Relaxed structures: bilayer ThS3

The layers stand free in vacuum.

The bilayer (12 S and 4 Th atoms), relaxed in r2SCAN+rVV10:
16
Lattice="4.1472 0 0 0 5.4727 0 0 0 30.24" pbc="T T F"
S 1.037 1.82 7.521
S 1.037 3.915 7.518
Th 3.11 2.869 9.148
S 3.11 0.132 10.076
S 1.037 2.871 11.125
Th 1.037 0.133 12.052
S 3.11 1.211 13.649
S 3.11 4.591 13.705
S 1.037 2.69 16.535
S 1.037 0.598 16.591
Th 3.11 1.676 18.188
S 3.11 4.41 19.115
S 1.037 1.677 20.164
Th 1.037 4.412 21.092
S 3.11 3.367 22.722
S 3.11 5.461 22.719

One layer alone (6 S and 2 Th atoms), relaxed in r2SCAN+rVV10:
8
Lattice="4.1472 0 0 0 5.4727 0 0 0 30.24" pbc="T T F"
S 1.037 0.619 16.559
S 1.037 2.714 16.558
Th 3.11 1.667 18.187
S 3.11 4.404 19.118
S 1.037 1.669 20.163
Th 1.037 4.405 21.094
S 3.11 3.359 22.724
S 3.11 5.453 22.723
